Relaxed surfaces of LaNiSn2 (Cmcm)

Miller indices refer to the conventional cell with roughly a = 4.5 Å, b = 18.0 Å, c = 4.5 Å. A slab's termination, or an adsorbate's site, needn't be the most stable one. Unless it was free, the lattice is the bulk crystal's, which may come from another functional.

A (010) slab (2 La, 2 Ni and 4 Sn atoms), relaxed in r2SCAN:
8
Lattice="4.5291 0 0 0 4.5476 0 0 0 23.0685" pbc="T T F"
Sn 0 1.137 7.905
La 2.265 3.411 8.875
Ni 0 1.137 10.38
Sn 2.265 1.137 11.537
Sn 0 3.411 11.532
Ni 2.265 3.411 12.688
La 0 1.137 14.194
Sn 2.265 3.411 15.164

A (010) slab with H added as an adsorbate (1 H, 4 La, 4 Ni and 8 Sn atoms), relaxed in r2SCAN with the first 10 atoms held:
17
Lattice="4.5291 4.5476 0 -4.5291 4.5476 0 0 0 23.0685" pbc="T T F"
Sn 0 1.137 6.655
Sn 0 5.685 6.655
La -2.265 3.411 7.625
La 2.265 3.411 7.625
Ni 0 1.137 9.13
Ni 0 5.685 9.13
Sn 0 3.411 10.282
Sn -2.265 5.685 10.287
Sn 2.265 5.685 10.287
Sn 0 7.958 10.282
Ni -2.265 3.408 11.429
Ni 2.265 3.408 11.416
La -0.116 1.155 12.969
La 0.116 5.702 12.969
Sn 2.265 3.264 13.911
Sn -2.265 3.593 13.89
H 2.265 5.217 14.131

A (010) slab with H added as an adsorbate (1 H, 4 La, 4 Ni and 8 Sn atoms), relaxed in r2SCAN with the first 10 atoms held:
17
Lattice="4.5291 4.5476 0 -4.5291 4.5476 0 0 0 23.0685" pbc="T T F"
Sn 0 1.137 6.655
Sn 0 5.685 6.655
La -2.265 3.411 7.625
La 2.265 3.411 7.625
Ni 0 1.137 9.13
Ni 0 5.685 9.13
Sn 0 3.411 10.282
Sn -2.265 5.685 10.287
Sn 2.265 5.685 10.287
Sn 0 7.958 10.282
Ni -2.262 3.411 11.426
Ni 2.262 3.411 11.426
La 0 1.214 12.96
La 0 5.607 12.96
Sn -2.338 3.411 13.903
Sn 2.338 3.411 13.903
H 0 3.411 14.09

A (010) slab with CO added as an adsorbate (1 C, 4 La, 4 Ni, 1 O and 8 Sn atoms), relaxed in r2SCAN with the first 10 atoms held:
18
Lattice="4.5291 4.5476 0 -4.5291 4.5476 0 0 0 23.0685" pbc="T T F"
Sn 0 1.137 6.655
Sn 0 5.685 6.655
La -2.265 3.411 7.625
La 2.265 3.411 7.625
Ni 0 1.137 9.13
Ni 0 5.685 9.13
Sn 0 3.411 10.282
Sn -2.265 5.685 10.287
Sn 2.265 5.685 10.287
Sn 0 7.958 10.282
Ni -2.264 3.411 11.439
Ni 2.264 3.41 11.439
La -0.002 1.133 12.994
La 0.002 5.687 12.952
Sn -2.262 3.413 13.916
Sn 2.262 3.407 13.916
C -0.006 1.127 15.642
O -0.005 1.125 16.778
